Relaxed structures from a DFT study of the (130) twin boundary in monoclinic HfO2

They can include metastable forms and reference structures, such as a clean host or a free molecule. Learned potentials proposed many of the starting structures, and made any amorphous part.

One form of the boundary (76 Hf and 152 O atoms), relaxed in r2SCAN:
228
Lattice="5.2949 0 0 -2.5243 15.9939 0 -0.7151 4.455 31.3991" pbc="T T T"
O 3.572 5.668 0.107
Hf 3.523 1.386 0.235
Hf 2.735 9.141 0.157
O 3.114 12.959 0.307
O 0.469 12.939 0.401
O 1.036 15.379 0.677
O 0.942 5.376 0.894
O -1.208 7.795 1.349
O 1.44 7.858 1.26
Hf 0.956 3.378 1.365
Hf -0.808 11.629 1.475
O -1.607 15.066 1.569
O 2.752 10.435 1.771
Hf 1.898 13.915 1.816
O 4.829 1.706 1.899
Hf 2.658 6.17 1.903
O 2.172 1.695 1.972
O 2.723 4.152 2.284
O 0.129 10.192 2.543
Hf 0.047 8.164 2.999
O 0.62 12.619 2.961
O 3.272 12.567 3.048
O 0.096 3.847 3.131
Hf -1.647 16.403 3.115
Hf 3.61 2.678 3.392
O 1.855 15.24 3.368
O 1.218 6.509 3.507
Hf 1.857 10.926 3.516
O 3.891 6.548 3.643
O 1.796 8.946 3.947
O -0.802 14.91 4.286
O 2.291 1.351 4.501
O 4.948 1.34 4.642
Hf 0.094 5.173 4.746
O -0.941 8.828 4.659
Hf -0.717 12.931 4.692
O 3.607 4.008 4.887
Hf 2.684 7.561 5.099
Hf 1.005 15.739 5.161
O 3.173 11.248 5.3
O 0.53 11.299 5.365
O 1.107 13.72 5.523
O 0.904 3.616 5.843
O 1.68 6.02 5.891
Hf 0.963 1.669 6.317
O 4.346 5.972 6.413
Hf -0.591 9.821 6.36
O 1.012 8.705 6.478
Hf 1.968 12.336 6.613
O -1.482 13.341 6.642
Hf 2.75 4.433 6.652
O 2.326 15.94 6.839
O 2.853 2.352 6.949
O 3.416 8.277 6.944
O -0.345 15.911 6.963
Hf 2.059 9.093 8.162
O 1.221 10.99 8.152
Hf -1.694 14.724 8.237
Hf 1.028 16.949 8.249
O 0.256 1.922 8.27
O 3.953 4.469 8.343
O 1.438 5.022 8.273
Hf -0.163 6.113 8.347
O -1.538 10.429 8.298
O 1.841 13.529 8.254
O 0.301 8.222 8.997
O -0.333 15.851 9.527
O 2.823 2.317 9.594
O 2.333 15.889 9.654
Hf 2.027 12.194 9.788
O -1.464 13.248 9.823
Hf 2.664 4.379 9.913
O 2.844 8.524 9.933
Hf -0.704 9.613 10.117
Hf 0.956 1.59 10.188
O 4.154 6.012 10.289
O 1.517 6.005 10.634
O 0.838 3.545 10.688
O 1.135 13.547 10.92
O 0.581 11.05 10.995
O 3.224 11.129 11.199
Hf 1.017 15.591 11.304
Hf 2.81 7.249 11.571
O 3.549 3.948 11.696
Hf -0.665 12.768 11.727
Hf 0.077 5.06 11.848
O -0.693 8.479 11.784
O 2.428 17.219 11.87
O -0.214 17.203 11.99
O -0.765 14.745 12.179
O 1.922 8.772 12.569
Hf 1.927 10.759 12.959
Hf 3.634 2.527 13.116
O 1.377 6.332 13.077
O 4.039 6.36 13.055
O 1.901 15.07 13.075
O 0.144 3.7 13.39
O -1.958 12.386 13.436
Hf -1.616 16.254 13.352
O 0.675 12.428 13.47
Hf 0.172 7.989 13.582
O 0.178 10.011 13.937
O 2.807 4 14.316
O -0.315 17.548 14.498
Hf 1.953 13.744 14.622
O 2.352 17.544 14.594
Hf 2.741 5.995 14.734
O 2.796 10.266 14.75
O -1.563 14.888 14.868
Hf -0.759 11.462 14.989
Hf 1.006 3.229 15.158
O -1.119 7.662 15.247
O 1.516 7.707 15.358
O 0.974 5.236 15.656
O 1.081 15.213 15.743
O 0.54 12.742 16.042
O 3.174 12.787 16.152
Hf 1.05 17.22 16.242
Hf 2.814 8.987 16.41
O 3.618 5.561 16.531
O -0.741 10.182 16.65
Hf -0.685 14.454 16.665
O -0.297 2.905 16.805
Hf 0.103 6.705 16.777
O 2.371 2.901 16.902
O -0.751 16.449 17.083
O 1.877 10.438 17.462
Hf 1.883 12.46 17.817
O 1.38 8.021 17.93
Hf 3.672 4.195 18.047
O 4.014 8.062 17.963
O 1.912 16.749 18.009
O 0.155 5.379 18.324
O -1.983 14.089 18.344
O 0.678 14.117 18.322
Hf -1.578 17.922 18.283
Hf 0.128 9.69 18.44
O 0.134 11.677 18.83
O 2.821 5.704 19.22
O 2.269 3.246 19.409
O -0.372 3.23 19.529
O 2.749 11.97 19.615
Hf 1.978 15.389 19.551
Hf 2.72 7.681 19.672
O -1.494 16.501 19.704
Hf -0.754 13.2 19.828
Hf 1.039 4.858 20.095
O -1.169 9.32 20.2
O 1.474 9.399 20.405
O 0.92 6.902 20.479
O 1.217 16.904 20.711
O 0.539 14.444 20.765
O -2.098 14.436 21.11
Hf 1.099 18.859 21.211
Hf 2.76 10.836 21.282
O -0.789 11.925 21.467
Hf -0.608 16.07 21.486
O 3.52 7.201 21.576
Hf 0.029 8.255 21.611
O -0.277 4.559 21.745
O -0.768 18.131 21.805
O 2.388 4.598 21.872
O 1.754 12.227 22.402
O 0.214 6.919 23.145
O 3.594 10.02 23.101
Hf 2.219 14.336 23.052
O 0.618 15.427 23.126
O -1.898 15.98 23.056
O 1.799 18.527 23.129
Hf 1.028 3.5 23.15
Hf 3.749 5.725 23.162
O 0.834 9.459 23.247
Hf -0.004 11.356 23.237
O 2.4 4.538 24.436
O -0.798 18.096 24.45
O -1.36 12.172 24.455
O -0.271 4.509 24.56
Hf -0.694 16.016 24.747
O 3.537 7.108 24.757
Hf 0.087 8.112 24.786
O 1.044 11.744 24.921
Hf 2.647 10.628 25.039
O -2.291 14.477 24.986
Hf 1.092 18.78 25.082
O 0.375 14.429 25.508
O 1.151 16.833 25.556
O 0.949 6.729 25.876
O 1.526 9.15 26.034
O -1.118 9.201 26.099
Hf 1.051 4.71 26.238
Hf -0.629 12.888 26.3
O -1.552 16.441 26.513
Hf 2.772 7.518 26.707
O 2.997 11.621 26.74
Hf 1.962 15.276 26.653
O -2.892 19.109 26.757
O -0.235 19.098 26.898
O 2.858 5.539 27.113
O 0.26 11.502 27.452
O -1.835 13.901 27.756
Hf 0.198 9.523 27.883
O 0.838 13.94 27.892
O 0.2 5.209 28.031
Hf -1.555 17.771 28.007
Hf 3.703 4.046 28.284
O 1.96 16.602 28.268
O 1.436 7.83 28.438
O -1.216 7.882 28.352
Hf 2.009 12.285 28.401
O 1.927 10.257 28.856
O -0.668 16.297 29.115
O -0.117 18.754 29.427
Hf -0.602 14.279 29.496
O -2.774 18.743 29.5
Hf 0.157 6.534 29.583
O -0.697 10.013 29.628
O 3.662 5.383 29.83
Hf 2.863 8.82 29.924
O 3.263 12.654 30.05
Hf 1.1 17.071 30.034
O 0.616 12.591 30.14
O 1.114 15.073 30.506
O 1.019 5.07 30.722
O 1.586 7.51 30.998
O -1.059 7.49 31.092
Hf -0.68 11.308 31.242
Hf -1.468 19.063 31.164
O -1.516 14.781 31.292

One form of the boundary (76 Hf and 152 O atoms), relaxed in r2SCAN:
228
Lattice="5.2949 0 0 -2.5243 15.9939 0 -0.8284 4.7415 31.4535" pbc="T T T"
O 2.325 13.642 0.053
Hf 4.005 1.153 0.192
Hf 2.26 9.381 0.219
O 4.373 4.962 0.336
O 1.73 4.947 0.444
O 2.298 7.385 0.684
O -0.318 13.361 0.845
Hf -0.318 11.362 1.345
O -2.451 15.788 1.318
O 0.197 15.847 1.25
Hf 0.448 3.651 1.537
O -0.358 7.075 1.584
Hf 3.151 5.921 1.846
Hf 1.417 14.136 1.818
O 4.034 2.408 1.85
O 3.551 9.71 1.89
O 0.895 9.69 1.965
O 1.46 12.133 2.234
O 1.415 2.184 2.547
O 1.868 4.611 3.019
Hf -1.166 16.15 2.974
O 4.519 4.583 3.075
Hf -0.408 8.418 3.126
O -1.176 11.843 3.118
O 3.093 7.254 3.39
Hf 2.325 10.686 3.393
O 0.039 14.488 3.462
O 2.713 14.487 3.507
Hf 3.102 2.921 3.569
O 3.016 0.948 4.081
O 0.431 6.926 4.309
O 0.999 9.375 4.506
O 0.352 0.753 4.63
O 3.653 9.367 4.638
Hf -1.215 13.188 4.707
Hf 0.515 4.948 4.754
O 2.273 12.054 4.867
Hf 1.487 15.402 4.953
Hf 2.23 7.768 5.182
O 4.387 3.302 5.321
O 1.744 3.264 5.477
O 2.323 5.739 5.559
O -0.442 11.676 5.866
O 0.281 14.081 5.86
Hf -0.341 9.727 6.325
O 2.909 14.144 6.257
Hf 0.495 1.786 6.366
Hf 1.403 12.539 6.644
Hf 3.189 4.374 6.675
O -0.271 5.397 6.678
O 1.66 16.525 6.695
O 3.544 8.02 6.852
O 0.88 7.994 6.975
O 1.535 10.457 6.951
O -0.875 16.358 7.085
O -0.271 2.401 8.291
O 2.489 3.072 8.259
O 3.042 5.632 8.269
Hf -0.485 6.827 8.266
Hf 2.246 9.067 8.26
O -1.052 10.022 8.26
O 2.635 12.726 8.274
O 0.113 13.287 8.279
Hf -1.46 14.413 8.271
Hf 0.649 17.144 8.284
O 0.88 7.992 9.54
O -0.893 16.34 9.459
O 1.532 10.462 9.573
O 3.546 8.017 9.666
O -0.266 5.383 9.849
Hf 3.202 4.356 9.856
Hf 1.4 12.543 9.9
O 1.637 16.536 9.898
Hf 0.491 1.769 10.208
Hf -0.341 9.734 10.195
O 2.907 14.147 10.297
O -0.448 11.679 10.668
O 0.285 14.082 10.71
O 2.323 5.722 10.954
O 1.76 3.239 11.061
O 4.396 3.292 11.229
Hf 2.228 7.756 11.328
Hf 1.495 15.391 11.624
O 2.268 12.062 11.678
Hf 0.529 4.928 11.776
Hf -1.214 13.189 11.843
O 3.647 9.367 11.878
O 0.999 9.364 12.001
O -2.162 16.742 11.959
O 0.437 6.909 12.206
O 0.494 16.925 12.498
Hf 3.125 2.895 13.003
O 3.103 7.23 13.101
Hf 2.325 10.678 13.131
O 0.054 14.49 13.118
O 2.726 14.483 13.075
Hf -0.409 8.413 13.376
O -1.163 11.834 13.404
O 4.541 4.537 13.472
O 1.879 4.578 13.496
Hf -1.159 16.133 13.616
O 1.452 2.155 14.066
O 1.488 12.139 14.325
O 0.893 9.694 14.522
O 3.556 9.697 14.618
O 4.061 2.361 14.73
Hf 3.154 5.904 14.65
Hf 1.425 14.13 14.76
O -0.362 7.049 14.895
Hf 0.449 3.614 15.021
Hf -0.313 11.363 15.18
O -2.435 15.79 15.283
O 0.201 15.835 15.391
O -0.339 13.366 15.683
O 2.281 7.37 15.77
O 1.741 4.901 16.063
O 4.378 4.945 16.17
Hf 2.255 9.372 16.273
Hf 1.493 17.121 16.432
O 2.304 13.686 16.558
Hf 0.518 6.605 16.693
O -2.118 18.374 16.723
O -1.614 11.039 16.835
Hf -1.212 14.831 16.803
O 1.05 11.041 16.932
O 0.455 8.597 17.128
O 0.49 18.58 17.387
Hf 3.101 4.602 17.837
O 3.106 8.902 18.05
O -2.599 16.198 17.981
O 0.063 16.157 17.957
Hf 2.351 12.323 18.078
O 1.888 6.245 18.336
Hf -0.383 10.057 18.323
O -0.784 6.253 18.379
O -1.161 13.506 18.353
Hf -1.183 17.841 18.451
O 1.448 3.81 18.956
O 1.505 13.826 19.247
O 4.104 3.994 19.495
O 0.943 11.371 19.453
Hf 3.156 7.546 19.611
O -1.704 11.368 19.576
Hf 1.413 15.807 19.677
Hf 0.447 5.345 19.829
O -0.326 8.674 19.776
Hf -0.286 12.98 20.125
O -2.454 17.443 20.224
O 0.182 17.496 20.393
O -0.381 15.013 20.499
O 1.657 6.653 20.743
O 2.39 9.056 20.785
O -0.965 6.588 21.156
Hf 1.451 18.967 21.246
Hf 2.284 11.001 21.258
O 0.305 4.199 21.556
Hf 0.543 8.193 21.553
O 2.208 15.352 21.604
Hf -1.26 16.38 21.598
O -1.604 12.718 21.787
O 0.41 10.274 21.881
O 1.062 12.744 21.913
O 2.835 4.395 21.994
Hf 1.293 3.592 23.17
Hf 3.402 6.322 23.182
O 1.829 7.448 23.174
O -0.693 8.01 23.179
O 2.994 10.713 23.193
Hf -0.304 11.669 23.194
Hf 2.427 13.909 23.188
O -1.1 15.104 23.185
O -0.547 17.663 23.195
O 2.213 18.335 23.162
O 2.817 4.378 24.369
O 0.408 10.278 24.503
O 1.062 12.742 24.478
O -1.602 12.716 24.601
O 0.282 4.211 24.759
Hf 0.539 8.197 24.81
O 2.213 15.339 24.776
Hf -1.247 16.361 24.779
Hf 2.283 11.008 25.129
Hf 1.447 18.949 25.087
O -0.967 6.591 25.196
O 1.661 6.654 25.594
O 2.384 9.059 25.587
O -0.381 14.997 25.894
O 0.198 17.471 25.977
O -2.445 17.434 26.133
Hf -0.288 12.968 26.271
Hf 0.455 5.334 26.501
O -0.331 8.681 26.586
Hf 3.157 7.547 26.746
Hf 1.427 15.787 26.7
O -1.711 11.368 26.815
O 1.59 19.982 26.823
O 0.943 11.36 26.948
O 1.512 13.809 27.145
O -1.074 19.787 27.373
O -0.771 6.248 27.947
Hf -1.16 17.815 27.885
O 1.903 6.248 27.992
Hf -0.382 10.05 28.061
O -1.151 13.481 28.064
O 3.118 8.892 28.336
Hf 2.35 12.317 28.327
O 0.074 16.125 28.434
O -2.577 16.152 28.378
Hf 3.108 4.585 28.479
O 0.527 18.552 28.907
O 0.482 8.603 29.22
O 1.047 11.046 29.488
Hf 0.526 6.599 29.635
O -1.609 11.026 29.564
Hf -1.208 14.815 29.607
O -2.092 18.328 29.603
O 2.3 13.66 29.87
Hf 1.494 17.085 29.916
O 4.393 4.948 30.135
Hf 2.261 9.373 30.108
O 1.746 4.889 30.203
O 2.26 7.375 30.609
O -0.355 13.35 30.769
O 0.212 15.788 31.01
O -2.431 15.773 31.118
Hf -0.318 11.354 31.234
Hf -2.063 19.582 31.262
O -0.383 7.093 31.401

One form of the boundary (76 Hf and 152 O atoms), relaxed in r2SCAN:
228
Lattice="5.2949 0 0 -2.5243 15.9939 0 -0.8394 4.7718 31.6249" pbc="T T T"
O 3.568 5.672 0.077
Hf 3.529 1.389 0.231
Hf 2.74 9.139 0.163
O 3.102 12.959 0.312
O 0.452 12.934 0.359
O 1.022 15.381 0.678
O 0.93 5.381 0.924
O 1.466 7.843 1.267
Hf 0.957 3.376 1.374
O -1.181 7.796 1.36
Hf -0.84 11.643 1.488
O -1.624 15.075 1.573
O 2.709 10.451 1.746
Hf 1.864 13.921 1.813
O 4.811 1.717 1.91
Hf 2.694 6.147 1.867
O 2.161 1.69 1.989
O 2.745 4.139 2.266
O 0.086 10.136 2.559
O 0.542 12.651 2.873
Hf 0.144 8.129 3.023
O 3.195 12.565 3.053
Hf -1.68 16.42 3.123
O 0.112 3.82 3.171
Hf 3.584 2.669 3.416
O 1.824 15.238 3.39
O 1.349 6.462 3.543
Hf 1.78 10.917 3.504
O 4.021 6.497 3.564
O 1.927 8.923 3.993
O -0.835 14.952 4.288
O 2.253 1.367 4.527
O 4.906 1.329 4.685
Hf -0.824 12.979 4.687
Hf 0.081 5.156 4.754
O 3.545 4.04 4.882
O -0.638 8.603 4.883
Hf 2.813 7.383 5.041
O 0.355 11.349 5.076
Hf 0.954 15.736 5.185
O 3.1 11.228 5.282
O 1.011 13.712 5.538
O 0.833 3.618 5.888
O 1.556 6.089 5.987
Hf -0.839 9.989 6.347
Hf 0.895 1.648 6.378
O 4.192 6.034 6.364
Hf 1.828 12.259 6.585
Hf 2.673 4.42 6.68
O 2.94 8.55 6.702
O -1.607 13.32 6.664
O 2.231 15.901 6.912
O 2.785 2.336 6.972
O -0.441 15.891 7.027
O 0.966 10.47 7.118
O 0.188 1.926 8.311
O 3.901 4.424 8.315
O 1.424 4.917 8.316
Hf -0.161 6.036 8.311
O 0.213 8.027 8.316
Hf 1.896 9.098 8.32
O 3.573 10.56 8.318
O 1.67 13.287 8.315
Hf -1.809 14.692 8.315
Hf 0.937 16.941 8.311
O 0.963 10.471 9.516
O -0.443 15.892 9.594
O 2.786 2.336 9.653
O 2.23 15.899 9.71
Hf 2.677 4.422 9.949
O 2.941 8.551 9.939
Hf 1.829 12.258 10.045
O -1.607 13.318 9.964
Hf 0.894 1.652 10.244
O 4.2 6.035 10.267
Hf -0.837 9.987 10.295
O 1.566 6.091 10.647
O 0.834 3.621 10.74
O 1.006 13.709 11.088
O 3.101 11.228 11.352
Hf 0.946 15.735 11.433
Hf 2.824 7.381 11.599
O 0.358 11.346 11.563
O 3.544 4.051 11.752
O -0.63 8.601 11.757
Hf 0.091 5.16 11.875
Hf -0.826 12.976 11.945
O 2.374 17.326 11.933
O -0.276 17.36 12.092
O -0.845 14.952 12.327
O 1.933 8.925 12.641
O 1.369 6.457 13.092
O 4.038 6.501 13.083
Hf 1.779 10.914 13.135
Hf 3.581 2.669 13.204
O 1.813 15.237 13.225
O 0.12 3.82 13.452
Hf -1.691 16.421 13.491
Hf 0.164 8.124 13.621
O 3.187 12.557 13.58
O 0.531 12.652 13.758
O 0.09 10.135 14.084
O 2.765 4.138 14.382
O -0.378 17.695 14.619
O 2.277 17.709 14.708
Hf 2.72 6.144 14.777
Hf 1.849 13.926 14.809
O 2.714 10.438 14.896
O -1.64 15.065 15.027
Hf -0.847 11.641 15.147
Hf 0.953 3.377 15.247
O -1.149 7.797 15.302
O 1.498 7.843 15.351
O 0.94 5.382 15.699
O 0.991 15.384 15.926
O 0.434 12.923 16.274
O 3.08 12.968 16.323
Hf 0.978 17.389 16.378
Hf 2.778 9.124 16.478
O 3.571 5.701 16.598
O -0.783 10.328 16.729
Hf 0.082 6.84 16.816
Hf -0.789 14.622 16.848
O -0.346 3.056 16.917
O 2.309 3.071 17.006
O -0.834 16.627 17.243
O 1.841 10.63 17.541
O 1.4 8.114 17.867
O -1.255 8.208 18.045
Hf 1.767 12.641 18.004
Hf 3.622 4.345 18.134
O 1.811 16.946 18.173
O 0.118 5.529 18.4
Hf -1.65 18.096 18.42
Hf 0.152 9.852 18.49
O -2.107 14.264 18.542
O 0.562 14.308 18.533
O -0.002 11.841 18.984
O 2.776 5.814 19.298
O 2.207 3.405 19.533
O -0.443 3.439 19.692
Hf 2.757 7.79 19.68
Hf 1.84 15.605 19.75
O 2.561 12.165 19.868
O -1.613 16.715 19.873
Hf -0.892 13.385 20.026
O 1.574 9.42 20.062
Hf 0.985 5.03 20.192
O -1.17 9.537 20.273
O 0.926 7.056 20.537
O 1.097 17.145 20.885
O 0.366 14.675 20.978
Hf 2.768 10.779 21.33
O -2.269 14.73 21.357
Hf 1.037 19.113 21.381
Hf 0.102 8.508 21.58
O 3.539 7.448 21.661
O -1.01 12.214 21.686
Hf -0.746 16.344 21.676
O -0.298 4.866 21.915
O 2.374 4.874 22.031
O -0.855 18.429 21.972
O 0.968 10.295 22.109
Hf 0.994 3.825 23.314
Hf 3.74 6.074 23.31
O 0.261 7.479 23.31
O -1.642 10.206 23.307
Hf 0.035 11.668 23.305
O 1.718 12.738 23.309
Hf 2.093 14.73 23.314
O 0.508 15.849 23.309
O -1.97 16.342 23.31
O 1.743 18.84 23.314
O 0.966 10.296 24.507
O 2.372 4.874 24.598
O -0.3 4.864 24.713
O -0.854 18.43 24.653
O -1.009 12.216 24.923
Hf -0.742 16.346 24.945
O 3.538 7.446 24.961
Hf 0.103 8.507 25.039
Hf 1.036 19.117 25.247
Hf 2.77 10.776 25.278
O -2.261 14.732 25.261
O 0.375 14.677 25.638
O 1.098 17.148 25.737
O 0.92 7.053 26.087
O -1.168 9.538 26.343
Hf 0.978 5.03 26.44
O 1.576 9.416 26.549
Hf -0.882 13.383 26.584
O 2.569 12.162 26.742
O -1.613 16.726 26.743
Hf 2.755 7.787 26.937
Hf 1.851 15.61 26.871
O -2.975 19.437 26.94
O -0.322 19.399 27.098
O 2.766 5.814 27.337
O 0.005 11.842 27.632
Hf 0.152 9.849 28.121
O -2.09 14.269 28.061
O 0.582 14.303 28.082
O 0.107 5.528 28.235
Hf -1.653 18.097 28.208
Hf 3.611 4.346 28.502
O 1.819 16.946 28.454
O -1.263 8.2 28.572
Hf 1.787 12.637 28.602
O 1.389 8.114 28.752
O 1.845 10.629 29.066
O -0.814 16.627 29.359
O -0.23 19.076 29.636
O -2.88 19.049 29.715
Hf 0.067 6.844 29.812
Hf -0.763 14.619 29.758
O -0.778 10.315 29.878
O 3.555 5.691 30.052
Hf 2.771 9.123 30.137
O 3.112 12.969 30.265
Hf 0.975 17.389 30.251
O 0.465 12.923 30.358
O 1.001 15.384 30.701
O 0.909 5.385 30.947
O -1.171 7.806 31.313
O 1.479 7.832 31.266
Hf -1.598 19.377 31.394
Hf -0.809 11.626 31.462
O -1.637 15.094 31.548
